Relaxed structures from a DFT study of the etch step *NH + HF(g) → F (on 1 H) + *NH-H (HF splitting its H-F bond) on GaN(10-10), with one OH on each top Ga and one H on each top N

They can include metastable forms, forms that only their symmetry keeps from distorting, and reference structures, such as a clean host or a free molecule. Many lattices were held, and may come from another functional. Learned potentials proposed many of the starting structures, and made any amorphous part.

A slab (1 F, 48 Ga, 25 H, 48 N and 12 O atoms), relaxed in r2SCAN+rVV10 with the first 66 atoms held:
134
Lattice="10.8451 0 0 -4.9375 9.0948 0 0 0 27.5" pbc="T T F"
H 3.904 1.335 6
H 6.695 2.85 6.001
H -1.358 4.366 6.001
H 1.434 5.881 6
H 4.227 7.397 6
H -3.826 8.913 6
O 1.875 0.175 6.474
O 4.667 1.692 6.474
O 7.458 3.207 6.474
O -0.595 4.723 6.474
O 2.197 6.238 6.474
O 4.99 7.754 6.474
H 8.355 1.286 7.27
H 0.302 2.801 7.27
H 3.094 4.317 7.27
H 5.886 5.833 7.27
H -2.167 7.349 7.27
H 0.626 8.865 7.27
Ga 1.416 0.73 8.147
Ga 4.208 2.245 8.147
Ga 7 3.761 8.147
Ga -1.053 5.277 8.147
Ga 1.739 6.793 8.147
Ga 4.531 8.308 8.147
N 8.535 0.926 8.213
N 0.482 2.442 8.213
N 3.275 3.957 8.213
N 6.067 5.473 8.213
N -1.986 6.989 8.213
N 0.806 8.505 8.213
Ga 6.812 0.773 9.089
N 3.098 0.956 9.089
Ga -1.241 2.288 9.089
N 5.89 2.471 9.089
Ga 1.551 3.804 9.089
N -2.163 3.987 9.089
Ga 4.343 5.32 9.089
N 0.629 5.503 9.089
Ga -3.71 6.836 9.089
N 3.421 7.019 9.089
Ga -0.918 8.352 9.089
N -4.632 8.535 9.089
Ga 0.002 0.001 10.917
N 7.124 0.199 10.915
Ga 2.794 1.516 10.917
N -0.929 1.715 10.915
Ga 5.586 3.032 10.918
N 1.863 3.231 10.915
Ga -2.467 4.548 10.918
N 4.656 4.747 10.915
Ga 0.325 6.064 10.917
N -3.397 6.262 10.915
Ga 3.117 7.58 10.917
N -0.605 7.778 10.915
Ga 5.424 0.001 11.837
N 1.702 0.199 11.839
Ga 8.216 1.518 11.838
N 4.494 1.715 11.839
Ga 0.163 3.033 11.837
N 7.285 3.231 11.841
Ga 2.955 4.549 11.837
N -0.767 4.746 11.839
Ga 5.747 6.064 11.838
N 2.025 6.262 11.839
Ga -2.306 7.58 11.837
N 4.817 7.778 11.839
Ga 1.399 0.758 13.674
N 8.515 0.953 13.675
Ga 4.19 2.275 13.677
N 0.47 2.472 13.667
Ga 6.979 3.787 13.677
N 3.261 3.989 13.671
Ga -1.071 5.306 13.674
N 6.048 5.501 13.67
Ga 1.72 6.823 13.677
N -2.003 7.018 13.666
Ga 4.511 8.335 13.676
N 0.793 8.537 13.674
Ga 6.818 0.754 14.61
N 3.097 0.958 14.602
Ga -1.232 2.277 14.58
N 5.889 2.469 14.608
Ga 1.562 3.787 14.594
N -2.164 3.988 14.598
Ga 4.351 5.304 14.6
N 0.63 5.501 14.599
Ga -3.704 6.821 14.588
N 3.419 7.021 14.609
Ga -0.912 8.336 14.589
N -4.633 8.534 14.596
Ga -0.001 0.012 16.422
Ga 2.788 1.53 16.434
N -0.918 1.714 16.404
Ga 5.574 3.045 16.439
N 1.865 3.23 16.425
Ga -2.478 4.567 16.427
N 4.651 4.745 16.432
Ga 0.314 6.08 16.425
N 7.443 6.262 16.415
Ga 3.108 7.589 16.44
N -0.609 7.774 16.407
N 7.122 0.196 16.462
N 1.719 0.166 17.306
Ga 8.245 1.507 17.334
N 4.508 1.684 17.316
N 7.304 3.204 17.304
N -0.752 4.717 17.304
N 2.036 6.233 17.317
N 4.835 7.754 17.311
Ga 0.177 3.008 17.352
Ga 2.967 4.518 17.383
Ga 5.765 6.032 17.371
Ga -2.289 7.543 17.365
Ga 0.475 9.057 17.392
H -0.962 5.071 18.245
H 1.518 0.507 18.252
H 4.321 2.033 18.264
H 7.096 3.524 18.258
H 1.823 6.582 18.26
H 4.658 8.084 18.265
O 0.347 2.291 19.033
O 5.976 5.352 19.047
O -2.072 6.836 19.033
O 0.569 8.253 19.031
O 8.667 0.996 19.074
O 3.148 3.804 19.052
H 9.488 1.44 19.367
H -1.306 7.263 19.45
H 1.041 2.729 19.546
H 3.873 4.214 19.545
H 6.707 5.779 19.516
H 7.467 1.343 19.742
H 0.876 8.9 19.686
F 6.51 1.566 19.967

A slab (1 F, 48 Ga, 25 H, 48 N and 12 O atoms), relaxed in r2SCAN+rVV10 with the first 66 atoms held:
134
Lattice="10.8451 0 0 -4.9375 9.0948 0 0 0 27.5" pbc="T T F"
H 3.904 1.335 6
H 6.695 2.85 6.001
H -1.358 4.366 6.001
H 1.434 5.881 6
H 4.227 7.397 6
H -3.826 8.913 6
O 1.875 0.175 6.474
O 4.667 1.692 6.474
O 7.458 3.207 6.474
O -0.595 4.723 6.474
O 2.197 6.238 6.474
O 4.99 7.754 6.474
H 8.355 1.286 7.27
H 0.302 2.801 7.27
H 3.094 4.317 7.27
H 5.886 5.833 7.27
H -2.167 7.349 7.27
H 0.626 8.865 7.27
Ga 1.416 0.73 8.147
Ga 4.208 2.245 8.147
Ga 7 3.761 8.147
Ga -1.053 5.277 8.147
Ga 1.739 6.793 8.147
Ga 4.531 8.308 8.147
N 8.535 0.926 8.213
N 0.482 2.442 8.213
N 3.275 3.957 8.213
N 6.067 5.473 8.213
N -1.986 6.989 8.213
N 0.806 8.505 8.213
Ga 6.812 0.773 9.089
N 3.098 0.956 9.089
Ga -1.241 2.288 9.089
N 5.89 2.471 9.089
Ga 1.551 3.804 9.089
N -2.163 3.987 9.089
Ga 4.343 5.32 9.089
N 0.629 5.503 9.089
Ga -3.71 6.836 9.089
N 3.421 7.019 9.089
Ga -0.918 8.352 9.089
N -4.632 8.535 9.089
Ga 0.002 0.001 10.917
N 7.124 0.199 10.915
Ga 2.794 1.516 10.917
N -0.929 1.715 10.915
Ga 5.586 3.032 10.918
N 1.863 3.231 10.915
Ga -2.467 4.548 10.918
N 4.656 4.747 10.915
Ga 0.325 6.064 10.917
N -3.397 6.262 10.915
Ga 3.117 7.58 10.917
N -0.605 7.778 10.915
Ga 5.424 0.001 11.837
N 1.702 0.199 11.839
Ga 8.216 1.518 11.838
N 4.494 1.715 11.839
Ga 0.163 3.033 11.837
N 7.285 3.231 11.841
Ga 2.955 4.549 11.837
N -0.767 4.746 11.839
Ga 5.747 6.064 11.838
N 2.025 6.262 11.839
Ga -2.306 7.58 11.837
N 4.817 7.778 11.839
Ga 1.399 0.759 13.674
N 8.516 0.953 13.67
Ga 4.187 2.275 13.678
N 0.466 2.47 13.664
Ga 6.979 3.787 13.678
N 3.262 3.989 13.676
Ga -1.072 5.304 13.674
N 6.044 5.499 13.678
Ga 1.72 6.822 13.675
N -2.001 7.019 13.667
Ga 4.511 8.333 13.675
N 0.79 8.535 13.67
Ga 6.817 0.758 14.595
N 3.098 0.955 14.605
Ga -1.235 2.276 14.585
N 5.885 2.475 14.609
Ga 1.556 3.787 14.589
N -2.165 3.989 14.599
Ga 4.35 5.296 14.618
N 0.627 5.503 14.596
Ga -3.702 6.822 14.581
N 3.422 7.012 14.604
Ga -0.91 8.336 14.593
N -4.631 8.534 14.593
Ga -0.006 0.023 16.417
N 7.116 0.192 16.423
Ga 2.783 1.538 16.435
N -0.928 1.714 16.406
Ga 5.586 3.033 16.449
N 1.857 3.231 16.408
Ga -2.471 4.558 16.43
Ga 0.319 6.071 16.426
N -3.393 6.26 16.409
Ga 3.1 7.592 16.428
N -0.606 7.77 16.421
N 4.659 4.739 16.482
N 1.716 0.169 17.305
N 4.508 1.677 17.312
N 7.319 3.19 17.3
N -0.748 4.713 17.306
Ga 5.769 6.072 17.339
N 2.039 6.232 17.306
N 4.827 7.761 17.291
Ga 8.24 1.471 17.358
Ga 0.177 2.993 17.366
Ga 2.945 4.506 17.402
Ga -2.292 7.556 17.351
Ga 0.498 9.056 17.373
H 1.501 0.521 18.247
H 4.632 8.109 18.238
H 4.353 2.002 18.272
H 7.115 3.429 18.275
H -0.945 5.055 18.253
H 1.831 6.577 18.251
O 8.489 0.773 19.023
O 0.385 2.287 19.034
O -2.129 6.829 19.03
O 0.667 8.341 19.044
O 2.9 3.831 19.088
O 6.157 5.713 19.123
H 7.041 6.057 19.374
H 9.201 1.234 19.491
H 1.131 2.733 19.467
H 3.757 3.81 19.542
H 5.869 4.506 19.511
F 5.583 3.497 19.65
H -1.442 7.268 19.551
H 1.328 8.81 19.571

A slab (1 F, 48 Ga, 25 H, 48 N and 12 O atoms), relaxed in r2SCAN+rVV10 with the first 66 atoms held:
134
Lattice="10.8451 0 0 -4.9375 9.0948 0 0 0 27.5" pbc="T T F"
H 3.904 1.335 6
H 6.695 2.85 6.001
H -1.358 4.366 6.001
H 1.434 5.881 6
H 4.227 7.397 6
H -3.826 8.913 6
O 1.875 0.175 6.474
O 4.667 1.692 6.474
O 7.458 3.207 6.474
O -0.595 4.723 6.474
O 2.197 6.238 6.474
O 4.99 7.754 6.474
H 8.355 1.286 7.27
H 0.302 2.801 7.27
H 3.094 4.317 7.27
H 5.886 5.833 7.27
H -2.167 7.349 7.27
H 0.626 8.865 7.27
Ga 1.416 0.73 8.147
Ga 4.208 2.245 8.147
Ga 7 3.761 8.147
Ga -1.053 5.277 8.147
Ga 1.739 6.793 8.147
Ga 4.531 8.308 8.147
N 8.535 0.926 8.213
N 0.482 2.442 8.213
N 3.275 3.957 8.213
N 6.067 5.473 8.213
N -1.986 6.989 8.213
N 0.806 8.505 8.213
Ga 6.812 0.773 9.089
N 3.098 0.956 9.089
Ga -1.241 2.288 9.089
N 5.89 2.471 9.089
Ga 1.551 3.804 9.089
N -2.163 3.987 9.089
Ga 4.343 5.32 9.089
N 0.629 5.503 9.089
Ga -3.71 6.836 9.089
N 3.421 7.019 9.089
Ga -0.918 8.352 9.089
N -4.632 8.535 9.089
Ga 0.002 0.001 10.917
N 7.124 0.199 10.915
Ga 2.794 1.516 10.917
N -0.929 1.715 10.915
Ga 5.586 3.032 10.918
N 1.863 3.231 10.915
Ga -2.467 4.548 10.918
N 4.656 4.747 10.915
Ga 0.325 6.064 10.917
N -3.397 6.262 10.915
Ga 3.117 7.58 10.917
N -0.605 7.778 10.915
Ga 5.424 0.001 11.837
N 1.702 0.199 11.839
Ga 8.216 1.518 11.838
N 4.494 1.715 11.839
Ga 0.163 3.033 11.837
N 7.285 3.231 11.841
Ga 2.955 4.549 11.837
N -0.767 4.746 11.839
Ga 5.747 6.064 11.838
N 2.025 6.262 11.839
Ga -2.306 7.58 11.837
N 4.817 7.778 11.839
Ga 1.4 0.755 13.675
N 8.525 0.957 13.67
Ga 4.193 2.279 13.674
N 0.467 2.47 13.669
Ga 6.985 3.789 13.678
N 3.263 3.989 13.664
Ga -1.069 5.305 13.677
N 6.06 5.507 13.677
Ga 1.723 6.825 13.674
N -2.005 7.017 13.678
Ga 4.518 8.335 13.675
N 0.796 8.537 13.667
Ga 6.825 0.759 14.593
N 3.103 0.954 14.593
Ga -1.233 2.278 14.594
N 5.893 2.472 14.604
Ga 1.562 3.791 14.585
N -2.164 3.994 14.609
Ga 4.354 5.306 14.59
N 0.632 5.505 14.6
Ga -3.698 6.815 14.619
N 3.423 7.02 14.597
Ga -0.903 8.336 14.584
N -4.627 8.529 14.603
Ga -0.009 0.015 16.426
N 7.131 0.196 16.422
Ga 2.792 1.543 16.414
N -0.928 1.712 16.421
Ga 5.583 3.058 16.433
N 1.873 3.234 16.406
Ga -2.461 4.555 16.449
N 4.658 4.751 16.409
Ga 0.33 6.074 16.432
Ga 3.119 7.592 16.427
N -0.592 7.779 16.413
N -3.385 6.262 16.484
N 1.716 0.189 17.29
N 4.514 1.689 17.304
N 7.307 3.198 17.311
N -0.727 4.708 17.3
N 2.053 6.232 17.306
Ga -2.277 7.598 17.342
N 4.838 7.752 17.308
Ga 8.236 1.485 17.371
Ga 0.196 2.99 17.356
Ga 2.979 4.511 17.366
Ga 5.747 6.027 17.403
Ga 0.51 9.077 17.353
H 1.519 0.539 18.237
H 4.298 2.041 18.245
H 7.148 3.524 18.27
H -0.933 4.945 18.276
H 1.856 6.572 18.254
H 4.63 8.1 18.252
O 8.406 0.768 19.041
O 0.442 2.291 19.022
O 3.181 3.802 19.034
O 0.668 8.351 19.034
O 5.7 5.345 19.087
O -1.893 7.239 19.127
H -1.008 7.582 19.378
H 1.153 2.752 19.491
H 3.925 4.247 19.471
H 6.556 5.33 19.544
H -2.177 6.032 19.512
H 9.068 1.238 19.568
F -2.461 5.021 19.649
H 1.354 8.79 19.557

A slab (1 F, 48 Ga, 25 H, 48 N and 12 O atoms), relaxed in r2SCAN+rVV10 with the first 66 atoms held:
134
Lattice="10.8451 0 0 -4.9375 9.0948 0 0 0 27.5" pbc="T T F"
H 3.904 1.335 6
H 6.695 2.85 6.001
H -1.358 4.366 6.001
H 1.434 5.881 6
H 4.227 7.397 6
H -3.826 8.913 6
O 1.875 0.175 6.474
O 4.667 1.692 6.474
O 7.458 3.207 6.474
O -0.595 4.723 6.474
O 2.197 6.238 6.474
O 4.99 7.754 6.474
H 8.355 1.286 7.27
H 0.302 2.801 7.27
H 3.094 4.317 7.27
H 5.886 5.833 7.27
H -2.167 7.349 7.27
H 0.626 8.865 7.27
Ga 1.416 0.73 8.147
Ga 4.208 2.245 8.147
Ga 7 3.761 8.147
Ga -1.053 5.277 8.147
Ga 1.739 6.793 8.147
Ga 4.531 8.308 8.147
N 8.535 0.926 8.213
N 0.482 2.442 8.213
N 3.275 3.957 8.213
N 6.067 5.473 8.213
N -1.986 6.989 8.213
N 0.806 8.505 8.213
Ga 6.812 0.773 9.089
N 3.098 0.956 9.089
Ga -1.241 2.288 9.089
N 5.89 2.471 9.089
Ga 1.551 3.804 9.089
N -2.163 3.987 9.089
Ga 4.343 5.32 9.089
N 0.629 5.503 9.089
Ga -3.71 6.836 9.089
N 3.421 7.019 9.089
Ga -0.918 8.352 9.089
N -4.632 8.535 9.089
Ga 0.002 0.001 10.917
N 7.124 0.199 10.915
Ga 2.794 1.516 10.917
N -0.929 1.715 10.915
Ga 5.586 3.032 10.918
N 1.863 3.231 10.915
Ga -2.467 4.548 10.918
N 4.656 4.747 10.915
Ga 0.325 6.064 10.917
N -3.397 6.262 10.915
Ga 3.117 7.58 10.917
N -0.605 7.778 10.915
Ga 5.424 0.001 11.837
N 1.702 0.199 11.839
Ga 8.216 1.518 11.838
N 4.494 1.715 11.839
Ga 0.163 3.033 11.837
N 7.285 3.231 11.841
Ga 2.955 4.549 11.837
N -0.767 4.746 11.839
Ga 5.747 6.064 11.838
N 2.025 6.262 11.839
Ga -2.306 7.58 11.837
N 4.817 7.778 11.839
Ga 1.398 0.758 13.675
N 8.527 0.958 13.677
Ga 4.19 2.277 13.674
N 0.462 2.469 13.677
Ga 6.985 3.788 13.676
N 3.263 3.989 13.667
Ga -1.071 5.302 13.676
N 6.056 5.504 13.67
Ga 1.722 6.824 13.674
N -2.004 7.016 13.669
Ga 4.515 8.335 13.676
N 0.791 8.535 13.665
Ga 6.82 0.757 14.587
N 3.099 0.955 14.597
Ga -1.232 2.269 14.619
N 5.89 2.472 14.598
Ga 1.563 3.79 14.583
N -2.161 3.983 14.608
Ga 4.357 5.305 14.592
N 0.63 5.503 14.596
Ga -3.702 6.824 14.598
N 3.424 7.017 14.599
Ga -0.909 8.334 14.587
N -4.633 8.54 14.611
Ga -0.001 0.009 16.444
N 7.12 0.198 16.405
Ga 2.794 1.527 16.426
Ga 5.587 3.042 16.428
N 1.876 3.232 16.407
Ga 8.368 4.561 16.434
N 4.666 4.744 16.42
Ga 0.318 6.084 16.422
N -3.398 6.26 16.428
Ga 3.111 7.601 16.426
N -0.607 7.776 16.41
N -0.924 1.714 16.48
N 1.727 0.167 17.315
N 4.517 1.68 17.304
N 7.307 3.199 17.317
Ga 2.98 4.526 17.348
N -0.75 4.724 17.306
N 2.045 6.233 17.3
N 4.834 7.746 17.314
Ga 8.209 1.469 17.4
Ga 0.197 3.032 17.354
Ga 5.763 6.032 17.376
Ga -2.281 7.542 17.37
Ga 0.505 9.054 17.366
H -0.95 5.082 18.249
H 1.835 6.585 18.243
H 1.555 0.495 18.271
H 4.319 2.023 18.251
H 7.09 3.554 18.256
H 4.614 8.083 18.259
O 8.205 0.659 19.024
O 3.168 3.817 19.029
O 5.946 5.308 19.043
O -2.037 6.841 19.035
O 0.695 8.337 19.031
O 0.681 2.549 19.069
H 1.512 2.985 19.347
H 3.861 4.263 19.538
H -1.317 7.293 19.499
H 1.453 8.764 19.463
H 6.614 5.77 19.567
H 8.901 0.893 19.668
H 0.041 1.692 19.999
F -0.461 1.024 20.545

A slab (1 F, 48 Ga, 25 H, 48 N and 12 O atoms), relaxed in r2SCAN+rVV10 with the first 66 atoms held:
134
Lattice="10.8451 0 0 -4.9375 9.0948 0 0 0 27.5" pbc="T T F"
H 3.904 1.335 6
H 6.695 2.85 6.001
H -1.358 4.366 6.001
H 1.434 5.881 6
H 4.227 7.397 6
H -3.826 8.913 6
O 1.875 0.175 6.474
O 4.667 1.692 6.474
O 7.458 3.207 6.474
O -0.595 4.723 6.474
O 2.197 6.238 6.474
O 4.99 7.754 6.474
H 8.355 1.286 7.27
H 0.302 2.801 7.27
H 3.094 4.317 7.27
H 5.886 5.833 7.27
H -2.167 7.349 7.27
H 0.626 8.865 7.27
Ga 1.416 0.73 8.147
Ga 4.208 2.245 8.147
Ga 7 3.761 8.147
Ga -1.053 5.277 8.147
Ga 1.739 6.793 8.147
Ga 4.531 8.308 8.147
N 8.535 0.926 8.213
N 0.482 2.442 8.213
N 3.275 3.957 8.213
N 6.067 5.473 8.213
N -1.986 6.989 8.213
N 0.806 8.505 8.213
Ga 6.812 0.773 9.089
N 3.098 0.956 9.089
Ga -1.241 2.288 9.089
N 5.89 2.471 9.089
Ga 1.551 3.804 9.089
N -2.163 3.987 9.089
Ga 4.343 5.32 9.089
N 0.629 5.503 9.089
Ga -3.71 6.836 9.089
N 3.421 7.019 9.089
Ga -0.918 8.352 9.089
N -4.632 8.535 9.089
Ga 0.002 0.001 10.917
N 7.124 0.199 10.915
Ga 2.794 1.516 10.917
N -0.929 1.715 10.915
Ga 5.586 3.032 10.918
N 1.863 3.231 10.915
Ga -2.467 4.548 10.918
N 4.656 4.747 10.915
Ga 0.325 6.064 10.917
N -3.397 6.262 10.915
Ga 3.117 7.58 10.917
N -0.605 7.778 10.915
Ga 5.424 0.001 11.837
N 1.702 0.199 11.839
Ga 8.216 1.518 11.838
N 4.494 1.715 11.839
Ga 0.163 3.033 11.837
N 7.285 3.231 11.841
Ga 2.955 4.549 11.837
N -0.767 4.746 11.839
Ga 5.747 6.064 11.838
N 2.025 6.262 11.839
Ga -2.306 7.58 11.837
N 4.817 7.778 11.839
Ga 1.399 0.755 13.677
N 8.527 0.954 13.671
Ga 4.192 2.275 13.676
N 0.465 2.468 13.671
Ga 6.983 3.788 13.675
N 3.263 3.987 13.664
Ga -1.068 5.303 13.675
N 6.06 5.507 13.676
Ga 1.724 6.824 13.673
N -2.004 7.015 13.675
Ga 4.52 8.334 13.677
N 0.793 8.535 13.668
Ga 6.826 0.756 14.591
N 3.101 0.952 14.599
Ga -1.233 2.272 14.602
N 5.894 2.469 14.6
Ga 1.564 3.786 14.585
N -2.164 3.987 14.6
Ga 4.355 5.304 14.589
N 0.635 5.503 14.592
Ga -3.697 6.819 14.618
N 3.425 7.018 14.598
Ga -0.907 8.334 14.588
N -4.627 8.533 14.613
Ga -0.005 0.007 16.442
N 7.135 0.194 16.418
Ga 2.798 1.524 16.427
N 9.918 1.705 16.443
Ga 5.588 3.053 16.428
N 1.872 3.215 16.406
Ga -2.472 4.56 16.43
N 4.655 4.743 16.409
Ga 0.323 6.084 16.418
Ga 3.12 7.588 16.428
N -0.605 7.781 16.417
N -3.392 6.265 16.469
N 1.719 0.178 17.327
N 4.523 1.684 17.303
Ga 0.187 3.019 17.341
N 7.309 3.206 17.316
N -0.74 4.719 17.26
N 2.046 6.224 17.3
N 4.836 7.741 17.32
Ga 8.222 1.491 17.378
Ga 2.976 4.507 17.354
Ga 5.754 6.017 17.401
Ga -2.28 7.56 17.385
Ga 0.513 9.067 17.352
H 4.335 2.046 18.247
H -0.918 4.947 18.247
H 1.846 6.567 18.246
H 1.548 0.503 18.285
H 7.117 3.586 18.254
H 4.626 8.089 18.263
O 8.33 0.723 19.039
O 3.41 3.916 19.029
O 6.085 5.338 19.048
O 0.693 8.357 19.032
O 0.582 2.578 19.078
O -1.864 7.134 19.136
H 5.28 4.959 19.433
H -1.018 7.564 19.376
H 2.625 3.546 19.459
H 1.407 8.797 19.516
H 8.839 1.232 19.679
H 0.049 3.089 19.701
H -1.822 5.818 19.683
F -1.625 4.854 19.917
